Relaxed structures from a DFT study of one Ru atom on free-standing monolayer 1H-MoS2 with two S vacancies, one in each face and as close as they can be, at 4% biaxial tension

They can include metastable forms and reference structures, such as a clean host or a free molecule. Learned potentials proposed many of the starting structures, and made any amorphous part.

A slab (Mo27RuS52, net moment 2 μB), relaxed in r2SCAN+rVV10:
80
Lattice="14.8468 8.5718 0 -14.8468 8.5718 0 0 0 17" pbc="T T F"
S -4.967 2.867 6.98
S -1.667 2.872 6.962
S 1.664 2.871 6.963
S 4.964 2.867 6.98
S -9.898 5.713 6.989
S -6.605 5.72 6.971
S -3.312 5.736 6.967
S -0.001 5.716 6.988
S 3.309 5.735 6.967
S 6.602 5.72 6.971
S 9.895 5.714 6.988
S -11.526 8.577 6.962
S -8.225 8.57 6.967
S -4.95 8.572 6.969
S -1.653 8.565 6.971
S 1.651 8.565 6.971
S 4.948 8.572 6.969
S 8.223 8.571 6.967
S 11.525 8.578 6.962
S -6.593 11.431 6.971
S -3.313 11.409 6.967
S -0.001 11.41 6.981
S 3.31 11.409 6.967
S 6.59 11.43 6.971
S -1.656 14.265 6.964
S 1.653 14.266 6.965
Mo -1.825 1.053 8.538
Mo -6.615 3.818 8.49
Mo -0.002 3.825 8.507
Mo 6.612 3.818 8.49
Mo -3.321 3.851 8.487
Mo 3.318 3.85 8.488
Mo -11.534 6.659 8.508
Mo -8.24 6.672 8.495
Mo -4.956 6.675 8.491
Mo -1.66 6.673 8.495
Mo 1.658 6.672 8.495
Mo 4.953 6.675 8.491
Mo 8.237 6.672 8.495
Mo 11.533 6.659 8.507
Mo -9.853 9.521 8.488
Mo -6.59 9.525 8.491
Mo -3.304 9.515 8.491
Mo -0.001 9.507 8.49
Mo 3.302 9.516 8.491
Mo 6.588 9.525 8.491
Mo 9.851 9.521 8.487
Mo -13.023 9.623 8.538
Mo -1.677 12.343 8.488
Mo 1.674 12.344 8.489
Mo -4.951 12.371 8.495
Mo 4.948 12.37 8.495
Mo -0.003 15.039 8.542
Ru -0.001 0.001 9.734
S -4.973 2.87 9.998
S -1.678 2.902 10.036
S 1.675 2.901 10.036
S 4.97 2.87 9.999
S -9.886 5.706 10.015
S -6.601 5.718 10.012
S -3.315 5.735 10.016
S -0.002 5.729 10.014
S 3.313 5.734 10.016
S 6.599 5.718 10.012
S 9.883 5.707 10.014
S -11.495 8.572 10.037
S -8.224 8.574 10.016
S -4.95 8.571 10.012
S -1.653 8.568 10.012
S 1.65 8.568 10.012
S 4.948 8.572 10.012
S 8.222 8.575 10.016
S 11.495 8.573 10.036
S -6.596 11.429 10.012
S -3.311 11.405 10.016
S -0.001 11.403 9.999
S 3.308 11.406 10.016
S 6.593 11.429 10.012
S -1.677 14.239 10.038
S 1.673 14.241 10.038

A slab (Mo27RuS52, net moment 2 μB), relaxed in r2SCAN+rVV10:
80
Lattice="14.8468 8.5718 0 -14.8468 8.5718 0 0 0 17" pbc="T T F"
S -4.993 2.882 6.986
S -1.692 2.909 6.952
S 1.69 2.909 6.952
S 4.99 2.881 6.986
S -9.932 5.733 7.009
S -6.621 5.728 6.974
S -0.001 5.677 7.008
S 6.618 5.728 6.974
S 9.929 5.733 7.008
S -3.324 5.753 6.966
S 3.321 5.753 6.966
S -1.652 8.547 6.974
S 1.65 8.547 6.974
S -11.483 8.581 6.952
S -8.205 8.572 6.966
S -4.95 8.572 6.969
S 4.948 8.572 6.969
S 8.202 8.572 6.966
S 11.48 8.581 6.952
S -6.578 11.44 6.974
S -3.322 11.39 6.966
S -0.001 11.38 6.986
S 3.32 11.39 6.966
S 6.575 11.44 6.974
S -1.675 14.224 6.952
S 1.673 14.224 6.952
Mo -1.932 1.114 8.502
Mo 1.93 1.115 8.503
Mo -6.633 3.829 8.492
Mo -0.001 3.765 8.521
Mo 6.631 3.829 8.492
Mo -3.347 3.879 8.492
Mo 3.345 3.88 8.492
Mo -11.587 6.689 8.522
Mo -8.247 6.683 8.499
Mo -4.966 6.682 8.495
Mo -1.666 6.66 8.498
Mo 1.664 6.66 8.498
Mo 4.963 6.682 8.494
Mo 8.245 6.683 8.498
Mo 11.585 6.689 8.521
Mo -9.815 9.53 8.493
Mo -6.579 9.53 8.495
Mo -3.306 9.503 8.495
Mo -0.001 9.485 8.492
Mo 3.304 9.503 8.495
Mo 6.576 9.53 8.495
Mo 9.812 9.53 8.492
Mo -1.688 12.306 8.493
Mo 1.686 12.306 8.493
Mo -4.937 12.371 8.498
Mo 4.935 12.371 8.499
Mo -0.001 14.914 8.503
Ru -0.001 0 9.218
S -4.996 2.884 10
S -1.722 2.908 10.048
S 1.72 2.908 10.048
S 4.994 2.884 10
S -9.917 5.724 10.008
S -6.616 5.725 10.016
S -0.001 5.694 10.008
S 6.614 5.725 10.016
S 9.914 5.725 10.008
S -3.329 5.75 10.024
S 3.326 5.75 10.024
S -11.469 8.608 10.048
S -8.204 8.578 10.024
S -4.95 8.572 10.019
S -1.652 8.552 10.016
S 1.65 8.552 10.016
S 4.948 8.572 10.019
S 8.202 8.578 10.024
S 11.466 8.608 10.048
S -6.582 11.438 10.016
S -3.317 11.386 10.024
S -0.001 11.376 10
S 3.315 11.386 10.024
S 6.58 11.438 10.016
S -1.66 14.199 10.048
S 1.657 14.199 10.048

A slab (Mo27RuS52, net moment 2 μB), relaxed in r2SCAN+rVV10:
80
Lattice="14.8468 8.5718 0 -14.8468 8.5718 0 0 0 17" pbc="T T F"
S -4.995 2.883 6.998
S -1.722 2.906 6.952
S 1.719 2.907 6.952
S 4.993 2.883 6.997
S -9.918 5.725 6.989
S -6.617 5.725 6.979
S -3.329 5.749 6.973
S -0.001 5.692 6.99
S 3.326 5.749 6.972
S 6.614 5.725 6.979
S 9.916 5.726 6.989
S -11.471 8.608 6.952
S -8.205 8.578 6.972
S -4.95 8.571 6.976
S -1.652 8.551 6.979
S 1.649 8.551 6.979
S 4.948 8.572 6.976
S 8.203 8.579 6.973
S 11.468 8.608 6.953
S -6.582 11.438 6.979
S -3.317 11.387 6.972
S -0.001 11.377 6.997
S 3.314 11.387 6.972
S 6.58 11.438 6.979
S -1.659 14.2 6.952
S 1.656 14.2 6.951
Ru -0.001 0.001 7.783
Mo -1.932 1.114 8.5
Mo 1.93 1.115 8.499
Mo -6.633 3.829 8.504
Mo -0.001 3.765 8.479
Mo 6.631 3.829 8.503
Mo -3.347 3.879 8.506
Mo 3.345 3.88 8.505
Mo -11.587 6.689 8.478
Mo -8.247 6.683 8.497
Mo -4.966 6.682 8.501
Mo -1.666 6.66 8.498
Mo 1.664 6.66 8.498
Mo 4.963 6.683 8.5
Mo 8.245 6.683 8.498
Mo 11.585 6.689 8.478
Mo -9.815 9.53 8.505
Mo -6.578 9.53 8.5
Mo -3.306 9.503 8.5
Mo -0.001 9.485 8.504
Mo 3.304 9.503 8.5
Mo 6.576 9.53 8.501
Mo 9.812 9.53 8.506
Mo -1.688 12.306 8.505
Mo 1.685 12.306 8.505
Mo -4.937 12.371 8.497
Mo 4.935 12.371 8.498
Mo -0.001 14.915 8.498
S -4.994 2.882 10.011
S -1.693 2.911 10.049
S 1.691 2.911 10.048
S 4.992 2.882 10.011
S -9.931 5.733 9.988
S -6.62 5.728 10.022
S -0.001 5.678 9.989
S 6.618 5.728 10.021
S 9.928 5.732 9.988
S -3.324 5.754 10.031
S 3.322 5.754 10.03
S -1.653 8.547 10.022
S 1.65 8.547 10.021
S -11.481 8.581 10.048
S -8.204 8.572 10.03
S -4.95 8.572 10.026
S 4.948 8.572 10.026
S 8.201 8.572 10.03
S 11.478 8.581 10.049
S -6.578 11.44 10.021
S -3.323 11.389 10.03
S -0.001 11.379 10.011
S 3.32 11.389 10.03
S 6.575 11.44 10.022
S -1.676 14.223 10.048
S 1.673 14.223 10.047
